Relaxed surfaces of BeLi2I4 (I-4)

Miller indices refer to the conventional cell with roughly a = 6.0 Å, c = 12.2 Å. A slab's termination, or an adsorbate's site, needn't be the most stable one. Unless it was free, the lattice is the bulk crystal's, which may come from another functional.

A (103) slab (4 Be, 16 I and 8 Li atoms), relaxed in r2SCAN+rVV10 with the first 12 atoms held:
28
Lattice="6.0935 0 0 -3.0467 10.9243 0 0 0 26.647" pbc="T T F"
Li 3.047 4.005 10.74
I 1.308 6.141 11.077
Li 3.047 8.192 11.574
I 1.603 10.49 11.91
Be 0 1.455 12.408
I 4.786 3.459 12.832
I -1.603 7.58 13.815
Li 0 9.831 14.077
I 1.308 1.042 14.414
Li 3.047 3.094 14.911
I 1.603 5.392 15.247
Be 3.047 7.281 15.746
I 1.296 6.8 7.077
I 4.41 0.378 7.517
Li 2.655 9.035 7.718
Li -0.13 2.257 8.34
I 4.617 4.614 8.613
Be -0.021 6.533 9.007
I -1.326 8.549 9.504
I 1.475 1.74 10.529
I 1.78 9.322 16.186
I 4.431 2.422 17.227
Li -0.023 4.779 17.397
I -1.771 6.878 17.806
Li -0.311 9.135 17.818
Be 2.573 2.33 18.645
I 1.66 0.275 19.153
I 1.6 4.191 19.565

A (100) slab (4 Be, 16 I and 8 Li atoms), relaxed in r2SCAN+rVV10:
28
Lattice="6.0935 0 0 0 11.9662 0 0 0 26.8983" pbc="T T F"
I 4.578 10.652 6.995
I 1.76 7.294 7.387
Li 6.039 9.103 8.469
Li 3.309 11.698 8.953
Be 2.668 6.413 9.261
I 1.651 4.496 10.178
I 4.489 7.415 10.296
I 4.839 1.487 10.474
I 1.396 10.486 10.53
Be 0.033 11.948 11.88
Li 3.095 2.952 11.984
Li 6.069 5.873 11.975
I 4.651 10.488 13.169
I 1.333 1.397 13.386
I 1.714 7.38 13.513
I 4.49 4.505 13.73
Li 6.045 8.936 14.914
Li 3.071 11.856 14.923
Be 3.014 5.965 15.018
I 1.65 4.503 16.368
I 4.301 7.47 16.424
I 4.651 1.432 16.602
I 1.395 10.479 16.721
Be 0.379 0.43 17.638
Li 5.831 5.715 17.945
Li 3.102 3.12 18.43
I 1.287 1.311 19.511
I 4.562 4.669 19.903

A (103) slab (4 Be, 16 I and 8 Li atoms), relaxed in r2SCAN+rVV10 with the first 10 atoms held:
28
Lattice="6.0935 0 0 -3.0467 10.9243 0 0 0 27.2936" pbc="T T F"
I -1.308 8.557 11.4
I 1.444 1.754 12.382
Li 3.047 4.005 12.645
I 1.308 6.141 12.982
Li 3.047 8.192 13.479
I 1.603 10.49 13.815
Be 0 1.455 14.313
I 4.786 3.459 14.737
I -1.603 7.58 15.72
Li 0 9.831 15.982
I -1.292 9.662 7.155
I 1.894 2.659 8.057
Be 2.691 0.513 8.248
I 1.344 6.784 8.974
Li 3.088 8.84 9.173
I 4.525 0.208 9.692
Li 0.014 2.456 9.999
I 4.626 4.658 10.527
Be 0.029 6.552 10.911
I 1.437 1.108 16.33
Li 3.235 3.193 16.943
I 1.662 5.413 17.188
Be 3.083 7.35 17.694
I 1.556 9.242 18.141
Li 5.913 0.611 18.448
Li -0.305 5.012 19.006
I 4.488 2.662 19.291
I -1.779 7.108 19.716

A (101) slab (3 Be, 12 I and 6 Li atoms), relaxed in r2SCAN+rVV10 with the first 9 atoms held:
21
Lattice="6.0935 0 0 -3.0467 6.7142 0 0 0 29.8008" pbc="T T F"
I -1.739 4.588 11.801
Li 0 2.567 12.57
I 4.491 0.483 13.461
I 1.739 3.133 14.657
Be 3.047 1.184 15.285
I -1.444 6.011 15.791
Li 0 3.85 16.642
I 4.354 1.823 17.231
Li 3.047 6.516 18
I 4.123 3.452 7.798
I 1.644 6.038 9.277
Li -0.15 4.076 9.515
Be 2.987 4.075 9.772
I 1.543 2.114 10.328
Li 3.02 0.012 11.349
I 1.455 4.456 18.783
I 1.745 0.37 20.001
Be -0.03 5.083 20.729
I -1.476 3.257 21.152
Li -0.233 0.971 21.77
I 1.281 5.665 22.611

A (112) slab (4 Be, 16 I and 8 Li atoms), relaxed in r2SCAN+rVV10 with the first 10 atoms held:
28
Lattice="7.3731 0 0 0 8.6175 0 0 0 28.1237" pbc="T T F"
Be 2.337 0 11.563
Li 6.024 2.154 11.563
Li 2.337 4.309 11.563
I 2.378 0.097 13.991
I 6.07 6.255 14.133
I 5.958 2.363 14.29
I 2.135 4.212 14.329
Li 7.192 0 15.06
Be 7.192 4.309 15.06
Li 3.506 6.463 15.06
I 3.677 2.462 7.089
I 3.936 6.361 7.066
I 7.209 4.112 7.223
Be 4.968 4.265 7.988
Li 4.437 0.178 8.199
Li 1.535 5.886 8.185
I 4.887 4.382 10.452
I 1.223 1.926 10.605
I 1.101 6.669 10.759
I 4.664 8.497 10.882
I 7.247 4.381 17.507
I 3.497 1.98 17.556
I 3.379 6.695 17.807
I 6.932 8.48 17.784
Li 4.632 4.344 18.232
Li 0.952 2.029 18.432
Be 4.634 0.058 18.671
I 4.611 0.241 20.949

A (102) slab (5 Be, 20 I and 10 Li atoms), relaxed in r2SCAN+rVV10 with the first 7 atoms held:
35
Lattice="6.0935 0 0 0 17.0795 0 0 0 23.1206" pbc="T T F"
I 1.603 4.415 11.409
I 1.308 17.066 11.442
Li 3.047 2.096 11.529
Be 3.047 6.366 11.529
Li 3.047 14.906 11.529
I 1.739 8.414 11.553
I 1.444 12.647 11.711
I 1.328 4.382 6.753
I 1.702 8.736 7.116
I 1.835 12.701 7.25
Li 2.939 6.243 7.432
I 1.292 16.973 7.388
Li 2.592 2.237 7.629
Be 2.715 10.697 7.879
I 4.524 10.646 9.336
Li 0.058 12.959 9.334
I 4.585 15.136 9.296
Be 6.071 17.077 9.343
I 4.76 2.061 9.408
Li 0.06 8.366 9.421
I 4.522 6.223 9.588
I 4.678 10.749 13.541
I 4.342 6.367 13.568
Li 6.077 4.263 13.698
Be 6.065 12.701 13.657
I 4.811 14.792 13.67
Li 0.112 8.392 13.844
I 4.452 1.867 13.899
Be 2.591 2.057 15.315
Li 2.767 14.919 15.383
Li 2.78 10.382 15.502
I 1.258 12.713 15.738
I 1.666 4.064 15.867
I 1.388 8.31 16.118
I 1.657 0.127 16.179

A (001) slab (6 Be, 24 I and 12 Li atoms), relaxed in r2SCAN+rVV10 with the first 24 atoms held:
42
Lattice="8.6175 0 0 0 8.6175 0 0 0 32.2292" pbc="T T F"
I 2.363 0.097 11.584
I 1.946 4.212 11.584
I 6.672 4.405 11.584
I 6.255 8.521 11.584
Li 6.463 2.154 13.123
Li 2.154 6.463 13.123
I 0.097 1.946 14.663
I 4.212 2.363 14.663
I 4.405 6.255 14.663
I 8.521 6.672 14.663
Be 0 0 16.115
Li 4.309 0 16.115
Li 0 4.309 16.115
Be 4.309 4.309 16.115
I 6.672 0.097 17.567
I 6.255 4.212 17.567
I 2.363 4.405 17.567
I 1.946 8.521 17.567
Li 2.154 2.154 19.106
Li 6.463 6.463 19.106
I 4.405 1.946 20.646
I 8.521 2.363 20.646
I 0.097 6.255 20.646
I 4.212 6.672 20.646
Li 6.463 6.463 7.698
I 4.334 1.834 8.584
I 8.592 2.474 8.584
I 0.186 6.362 8.741
I 4.123 6.564 8.741
Be 4.303 0.038 10.127
Li 0.003 0.226 10.133
Li 4.306 4.083 10.133
Be 0.006 4.271 10.127
Be 0.038 4.314 22.102
Li 4.083 4.312 22.096
Li 0.226 8.614 22.096
Be 4.27 8.612 22.102
I 6.564 4.495 23.488
I 6.362 8.431 23.488
I 2.474 0.025 23.645
I 1.835 4.284 23.645
Li 6.463 2.154 24.531

A (105) slab (5 Be, 20 I and 10 Li atoms), relaxed in r2SCAN+rVV10 with the first 14 atoms held:
35
Lattice="6.0935 0 0 -3.0467 16.3665 0 0 0 25.8435" pbc="T T F"
I 1.308 3.561 10.849
Be 3.047 15.069 11.197
I -1.603 10.084 11.595
Li 3.047 5.468 11.754
I 4.786 0.578 12.021
Li 0 12.233 12.311
I 1.603 7.65 12.551
I -1.739 14.256 13.077
Be 3.047 9.398 13.425
I 4.491 4.412 13.823
Li 0 16.163 13.982
I 1.739 11.273 14.248
Li 0 6.562 14.539
I 1.603 1.978 14.779
I 1.171 4.796 7.07
I 1.387 9.297 8.13
Li 1.117 2.078 8.189
I 4.479 2.501 8.246
Li 2.541 6.968 8.162
Be -0.2 4.385 9.012
I -1.641 15.854 9.296
I 4.73 6.315 9.747
Li 2.749 10.868 9.674
Li 3.009 1.421 10.344
I 1.626 13.32 10.282
I 4.331 8.593 15.317
Be 3.007 3.807 15.749
Li -0.187 10.661 16.017
I 1.39 15.082 16.076
I 1.63 5.614 16.462
Li -0.069 1.147 16.853
I -1.448 12.58 17.371
Be -0.498 14.694 17.414
I 4.317 3.069 17.574
I -1.451 16.282 18.732

A (123) slab (5 Be, 20 I and 10 Li atoms), relaxed in r2SCAN+rVV10 with the first 14 atoms held:
35
Lattice="7.3731 0 0 -2.518 13.3907 0 0 0 27.0013" pbc="T T F"
I 4.633 2.925 11.64
Be 4.674 11.97 11.708
I 1.054 0.659 11.944
Li 0.988 9.891 12.271
I 2.359 12.254 12.388
Li 4.674 7.811 12.833
I -1.577 10.334 13.111
I 2.115 7.997 13.89
Be 4.674 3.652 13.958
I 5.909 5.731 14.194
Li 0.988 1.572 14.521
I 2.359 3.936 14.638
Li 2.156 12.883 15.083
I 5.796 2.015 15.361
I 0.04 5.746 7.308
Li -1.368 9.426 9.082
I 4.574 11.571 9.327
Be 0.085 6.63 9.428
I 1.176 8.816 9.633
Li 3.527 4.838 10.063
I 5.02 7.085 10.15
Li -0.174 2.768 10.883
I 1.073 5.156 11.079
I -0.367 13.136 16.098
Be 2.053 8.757 16.249
I 3.376 10.775 16.482
Li 5.585 6.991 16.592
I -0.183 9.039 16.946
Li 2.497 4.384 17.326
I 3.134 7.043 17.69
Be 2.095 0.465 18.545
I 3.361 2.501 18.886
Li 3.004 12.187 18.875
I 7.179 0.877 19.081
I 0.528 12.089 19.834

A (114) slab (5 Be, 20 I and 10 Li atoms), relaxed in r2SCAN+rVV10 with the first 14 atoms held:
35
Lattice="8.6175 0 0 4.3087 10.4908 0 0 0 27.6596" pbc="T T F"
I 2.363 2.536 12.055
Li 6.463 10.3 12.074
I 6.255 2.378 12.165
I 8.521 6.054 13.148
Be 4.309 3.285 13.302
Li 8.617 3.285 13.302
I 4.405 5.712 13.386
Li 10.772 6.761 14.531
I 10.98 9.488 14.512
I 6.255 9.329 14.622
I 4.212 2.515 15.605
I 8.714 2.172 15.843
Be 4.309 10.237 15.76
Li 8.617 10.237 15.76
I 5.364 9.102 7.237
I 6.1 0.69 7.788
Li 7.894 9.922 8.292
I 9.47 2.359 8.47
Be 8.439 0.234 8.558
Li 6.927 2.972 9.375
Li 4.492 7.456 9.465
I 6.772 5.798 9.59
I 10.695 6.081 9.638
Be 8.711 6.722 10.765
I 4.077 9.789 10.844
I 8.555 9.164 10.858
Li 4.678 7.176 16.026
Li 6.488 3.309 16.741
I 6.943 5.954 16.921
I 10.873 5.828 17.158
I 4.367 9.331 18.013
Be 9.018 6.827 18.275
I 8.831 9.255 18.253
Li 6.57 7.862 19.062
I 8.447 6.176 20.46

A (110) slab (8 Be, 32 I and 16 Li atoms), relaxed in r2SCAN+rVV10 with the first 30 atoms held:
56
Lattice="7.3731 0 0 -2.6987 13.9857 0 0 0 31.5149" pbc="T T F"
I 3.733 2.57 11.449
I -1.303 9.562 11.449
Li 1.169 3.496 11.657
Li 3.506 10.489 11.657
I 1.102 6.223 11.866
I 3.44 13.215 11.866
I 4.653 6.262 13.715
I -0.383 13.255 13.715
Be 0 0 13.812
Li 4.855 3.496 13.812
Be 2.337 6.993 13.812
Li -0.181 10.489 13.812
I 0.041 2.428 13.908
I 2.378 9.42 13.908
I 1.215 6.066 15.757
I 3.552 13.059 15.757
Li 3.687 0 15.966
Li -1.349 6.993 15.966
I 3.62 2.726 16.175
I -1.416 9.719 16.175
I -0.203 2.766 18.024
I 2.135 9.759 18.024
Li 0 0 18.12
Be 4.855 3.496 18.12
Li 2.337 6.993 18.12
Be -0.181 10.489 18.12
I 4.896 5.924 18.217
I -0.14 12.917 18.217
I 3.733 2.57 20.066
I -1.303 9.562 20.066
I 3.693 12.824 7.162
I 3.678 2.644 7.521
I -1.142 9.496 7.547
Li 1.414 13.969 7.485
I 4.978 5.831 9.263
Li -0.29 7.636 9.337
Li 4.693 13.852 9.33
I -0.153 2.68 9.416
Be 4.892 3.343 9.412
Be -0.116 10.52 9.36
I 2.21 9.542 9.45
I -0.041 12.866 9.602
Li 3.351 7.33 10.697
Li 1.203 3.631 20.258
Li 3.454 10.36 20.376
I 1.155 6.289 20.453
I 3.437 13.195 20.528
Be 0.349 0.157 21.938
Li 5.102 3.86 22.08
Li -0.145 10.382 22.35
I 4.713 6.429 22.481
I 0.132 2.399 22.566
Be 2.364 6.888 22.586
I 2.347 9.465 22.674
I -0.519 13.078 22.805
I 1.184 6.018 24.353

A (116) slab (6 Be, 24 I and 12 Li atoms), relaxed in r2SCAN+rVV10 with the first 20 atoms held:
42
Lattice="8.6175 0 0 0 14.2437 0 0 0 26.8228" pbc="T T F"
I 6.255 0.419 10.841
I 2.363 0.594 10.76
Li 0 1.116 12.118
Be 4.309 1.116 12.118
Li 6.463 8.238 12.118
I 8.521 3.871 12.443
I 4.405 3.492 12.618
I 6.672 10.927 12.57
I 1.946 10.752 12.651
Li 2.154 4.328 13.928
Be 0 11.45 13.928
Li 4.309 11.45 13.928
I 4.212 14.204 14.253
I 2.363 7.017 14.38
I 0.097 13.826 14.428
I 6.255 6.842 14.461
Li 6.463 0.418 15.738
Li 0 7.54 15.738
Be 4.309 7.54 15.738
I 8.521 10.294 16.063
I 5.329 7.959 7.154
I 1.743 9.88 8.092
Li 7.924 8.288 8.312
Be 4.088 9.315 8.728
I 6.764 4.336 8.957
I 2.057 4.551 9.005
I 5.104 11.432 9.005
Li 4.506 5.887 9.066
Li 2.603 12.102 9.778
Be 0.051 4.997 10.203
I 8.616 7.394 10.826
I 4.085 7.998 10.83
Li 4.73 4.458 15.356
Li 2.153 11.623 15.652
I 6.928 3.052 16.137
I 4.311 9.985 16.278
I 2.258 2.941 16.37
Be 0.379 3.706 17.614
I 4.369 6.281 17.793
I 0.195 6.098 18.01
Li 6.544 4.609 18.535
I 8.416 2.678 19.653
